Relaxed crystal structures

MgInAlS4 (Pnma), relaxed in r2SCAN+rVV10:
{"group": "Pnma", "cell": {"a": 12.76, "b": 7.536, "c": 6.084}, "sites": [["In", "4a", 0, 0, 0], ["Mg", "4c", 0.233, 0.25, 0.5056], ["Al", "4c", 0.4076, 0.25, 0.0895], ["S", "4c", 0.4061, 0.25, 0.7235], ["S", "4c", 0.5709, 0.25, 0.2406], ["S", "8d", 0.3326, 0.0131, 0.2504]]}

Mg4In3Al5S16 (P-1), relaxed in r2SCAN+rVV10:
{"group": "P-1", "cell": {"a": 12.691, "b": 7.461, "c": 6.035, "alpha": 90.05, "beta": 89.71, "gamma": 89.67}, "sites": [["Al", "1a", 0, 0, 0], ["In", "1c", 0, 0.5, 0], ["In", "1f", 0.5, 0, 0.5], ["In", "1h", 0.5, 0.5, 0.5], ["Mg", "2i", 0.2295, 0.2494, 0.5037], ["Mg", "2i", 0.7371, 0.2462, 0.9946], ["Al", "2i", 0.4061, 0.2507, 0.0898], ["Al", "2i", 0.9126, 0.2386, 0.4108], ["S", "2i", 0.4034, 0.2507, 0.7224], ["S", "2i", 0.9136, 0.2346, 0.7814], ["S", "2i", 0.571, 0.2494, 0.237], ["S", "2i", 0.0724, 0.2343, 0.2398], ["S", "2i", 0.3316, 0.0117, 0.253], ["S", "2i", 0.3302, 0.4902, 0.2507], ["S", "2i", 0.8352, 0.4806, 0.2586], ["S", "2i", 0.8424, 0.0031, 0.2351]]}

YMgInS4 (P4122), relaxed in r2SCAN+rVV10:
{"group": "P4_122", "cell": {"a": 7.753, "c": 10.884}, "sites": [["In", "4a", 0, 0.2457, 0], ["Y", "4b", 0.5, 0.2453, 0], ["Mg", "4c", 0.2482, 0.2482, 0.375], ["S", "8d", 0.993, 0.7583, 0.2603], ["S", "8d", 0.5134, 0.2439, 0.2499]]}

MgScInS4 (P4122), relaxed in r2SCAN+rVV10:
{"group": "P4_122", "cell": {"a": 7.585, "c": 10.654}, "sites": [["In", "4a", 0, 0.252, 0], ["Sc", "4b", 0.5, 0.2569, 0], ["Mg", "4c", 0.2478, 0.2478, 0.375], ["S", "8d", 0.9825, 0.7459, 0.2557], ["S", "8d", 0.5102, 0.2533, 0.2418]]}

MgScInS4 (Imma), relaxed in r2SCAN+rVV10:
{"group": "Imma", "cell": {"a": 7.507, "b": 7.581, "c": 10.772}, "sites": [["In", "4a", 0, 0, 0], ["Sc", "4d", 0.25, 0.25, 0.75], ["Mg", "4e", 0, 0.25, 0.3728], ["S", "8h", 0, 0.9836, 0.2458], ["S", "8i", 0.238, 0.25, 0.991]]}

MgScInS4 (P2/c), relaxed in r2SCAN+rVV10:
{"group": "P2/c", "cell": {"a": 7.583, "b": 7.583, "c": 13.041, "beta": 125.17}, "sites": [["In", "2a", 0, 0, 0], ["In", "2f", 0.5, 0.7485, 0.25], ["Sc", "2c", 0, 0.5, 0], ["Sc", "2e", 0, 0.7424, 0.25], ["Mg", "4g", 0.3772, 0.2477, 0.375], ["S", "4g", 0.2389, 0.5101, 0.2418], ["S", "4g", 0.2401, 0.9823, 0.2443], ["S", "4g", 0.2411, 0.2518, 0.5059], ["S", "4g", 0.7708, 0.2557, 0.5081]]}

MgScInS4 (P-4m2), relaxed in r2SCAN+rVV10:
{"group": "P-4m2", "cell": {"a": 7.552, "c": 10.728}, "sites": [["In", "4j", 0.2509, 0, 0.1263], ["Sc", "4k", 0.25, 0.5, 0.6217], ["Mg", "1b", 0.5, 0.5, 0], ["Mg", "1d", 0, 0, 0.5], ["Mg", "2g", 0, 0.5, 0.2524], ["S", "4j", 0.2373, 0, 0.8813], ["S", "4k", 0.2391, 0.5, 0.8643], ["S", "4j", 0.267, 0, 0.3718], ["S", "4k", 0.2662, 0.5, 0.3824]]}

Mg4Sc5In3S16 (P2), relaxed in r2SCAN+rVV10:
{"group": "P2", "cell": {"a": 7.558, "b": 7.568, "c": 10.659, "beta": 89.86}, "sites": [["Sc", "1a", 0, 0.2524, 0], ["In", "1b", 0, 0.7455, 0.5], ["Sc", "1c", 0.5, 0.2517, 0], ["Sc", "1d", 0.5, 0.7399, 0.5], ["In", "2e", 0.7492, -0.0027, 0.2494], ["Sc", "2e", 0.7467, 0.4955, 0.2487], ["Mg", "2e", 0.2483, 0.2455, 0.3751], ["Mg", "2e", 0.7503, 0.7501, 0.8756], ["S", "2e", 0.9838, 0.7443, 0.2555], ["S", "2e", 0.0139, 0.2524, 0.7583], ["S", "2e", 0.2541, 0.9804, 0.506], ["S", "2e", 0.7501, 0.0173, 0.0043], ["S", "2e", 0.5118, 0.2499, 0.2415], ["S", "2e", 0.4886, 0.7429, 0.7422], ["S", "2e", 0.747, 0.507, 0.4911], ["S", "2e", 0.2503, 0.4845, 0.9928]]}

Mg4Sc5In3S16 (R-3m), relaxed in r2SCAN+rVV10:
{"group": "R-3m", "cell": {"a": 7.561, "c": 36.891}, "sites": [["In", "9e", 0.5, 0, 0], ["Sc", "9d", 0.5, 0, 0.5], ["Sc", "6c", 0, 0, 0.2489], ["Mg", "6c", 0, 0, 0.0626], ["Mg", "6c", 0, 0, 0.4382], ["S", "6c", 0, 0, 0.1291], ["S", "6c", 0, 0, 0.3718], ["S", "18h", 0.8235, 0.1765, 0.0416], ["S", "18h", 0.8235, 0.1765, 0.5401]]}

Mg4Sc5In3S16 (P1), relaxed in r2SCAN+rVV10:
{"group": "P1", "cell": {"a": 7.543, "b": 7.531, "c": 10.635, "alpha": 90.03, "beta": 90.14, "gamma": 90.03}, "sites": [["Sc", "1a", 0, 0.252, 0], ["Sc", "1a", 0.4861, 0.252, 0.0003], ["Sc", "1a", 0.4918, 0.7609, 0.4942], ["Sc", "1a", 0.7473, 0.5188, 0.2507], ["Sc", "1a", 0.2418, 0.5078, 0.7504], ["Mg", "1a", -0.0054, 0.761, 0.4942], ["Mg", "1a", 0.7461, 0.9981, 0.2511], ["Mg", "1a", 0.2415, 1.0077, 0.7505], ["Mg", "1a", 0.2393, 0.7574, 0.1281], ["In", "1a", 0.2469, 0.2543, 0.3724], ["In", "1a", 0.7402, 0.2552, 0.6221], ["In", "1a", 0.7482, 0.7568, 0.8701], ["S", "1a", 0.9773, 0.7562, 0.2565], ["S", "1a", 0.0129, 0.7574, 0.7382], ["S", "1a", 0.0077, 0.2586, 0.7575], ["S", "1a", 0.9749, 0.2573, 0.2415], ["S", "1a", 0.2437, 0.9916, 0.5091], ["S", "1a", 0.7428, 0.9893, 0.4919], ["S", "1a", 0.7429, 0.0233, 0.006], ["S", "1a", 0.243, 0.021, 0.9926], ["S", "1a", 0.516, 0.2564, 0.2407], ["S", "1a", 0.4756, 0.2579, 0.7583], ["S", "1a", 0.4763, 0.7566, 0.7403], ["S", "1a", 0.507, 0.7543, 0.2565], ["S", "1a", 0.7424, 0.5251, 0.4923], ["S", "1a", 0.2436, 0.5221, 0.5084], ["S", "1a", 0.2432, 0.4904, 0.9917], ["S", "1a", 0.743, 0.4874, 0.006]]}
